Relaxed structures: P42/nmc ZrO2(101) on P-3m1 Mg3Nb6O11(10-10)

2 cells of ZrO2(101) on 1 of Mg3Nb6O11(10-10), with [10-1] along [1-210]; the film is strained by +3.5% and −4.6% in the plane and +1.2% along its normal. The learned potential PET-MAD placed the film on the substrate, for up to three pairs of terminations. DFT then relaxed up to 6 Å on each side of the interface, with the rest of the substrate held and the rest of the film rigid, and the same atoms of each slab alone.

The strained slab of P42/nmc ZrO2(101) alone (56 O and 28 Zr atoms), relaxed in r2SCAN+rVV10:
84
Lattice="6.0312 0 0 0 7.4452 0 0 0 33.6" pbc="T T F"
O 2.415 0.192 6.943
O 2.414 3.91 6.952
O 5.729 1.727 7.216
O 5.731 5.447 7.222
Zr 3.687 1.552 7.927
Zr 0.645 3.591 7.859
Zr 3.689 5.275 7.93
Zr 0.652 7.32 7.864
O 4.435 3.516 8.55
O 4.437 7.24 8.547
O 1.821 1.934 8.763
O 1.828 5.674 8.765
O 0.537 0.041 9.931
O 0.541 3.766 9.924
O 3.936 1.681 10.201
O 3.938 5.403 10.201
Zr 1.783 1.712 10.81
Zr 4.742 3.528 10.84
Zr 1.782 5.435 10.809
Zr 4.74 7.25 10.84
O 2.578 3.593 11.434
O 2.577 7.315 11.435
O 5.975 1.835 11.708
O 5.974 5.552 11.708
O 4.7 3.636 12.919
O 4.7 7.359 12.919
O 2.073 1.77 13.208
O 2.073 5.493 13.208
Zr 5.933 1.772 13.777
Zr 2.853 3.632 13.843
Zr 5.933 5.494 13.777
Zr 2.853 7.355 13.843
O 0.674 3.635 14.42
O 0.674 7.357 14.42
O 4.084 1.77 14.7
O 4.084 5.492 14.7
O 2.75 3.636 15.913
O 2.75 7.359 15.913
O 0.122 1.77 16.202
O 0.122 5.493 16.202
Zr 3.983 1.772 16.77
Zr 0.903 3.632 16.837
Zr 3.983 5.494 16.77
Zr 0.903 7.355 16.837
O 4.755 3.635 17.414
O 4.755 7.357 17.414
O 2.134 1.77 17.694
O 2.134 5.492 17.694
O 0.799 3.636 18.907
O 0.799 7.359 18.907
O 4.203 1.77 19.196
O 4.203 5.493 19.196
Zr 2.032 1.772 19.765
Zr 4.984 3.632 19.831
Zr 2.032 5.494 19.765
Zr 4.984 7.355 19.831
O 2.805 3.635 20.408
O 2.805 7.357 20.408
O 0.183 1.77 20.688
O 0.183 5.492 20.688
O 4.925 3.544 21.89
O 4.925 7.266 21.89
O 2.311 1.827 22.177
O 2.311 5.55 22.177
Zr 3.097 0.001 22.797
Zr 0.146 1.909 22.769
Zr 3.097 3.724 22.797
Zr 0.146 5.631 22.769
O 0.94 0.02 23.397
O 0.94 3.743 23.397
O 4.366 1.603 23.694
O 4.366 5.325 23.694
O 3.043 3.432 24.835
O 3.043 7.155 24.835
O 0.46 1.903 25.059
O 0.46 5.625 25.059
Zr 1.197 0.148 25.676
Zr 1.197 3.87 25.676
Zr 4.239 1.815 25.753
Zr 4.239 5.537 25.753
O 5.184 3.689 26.392
O 5.184 7.412 26.392
O 2.477 1.471 26.676
O 2.477 5.194 26.676
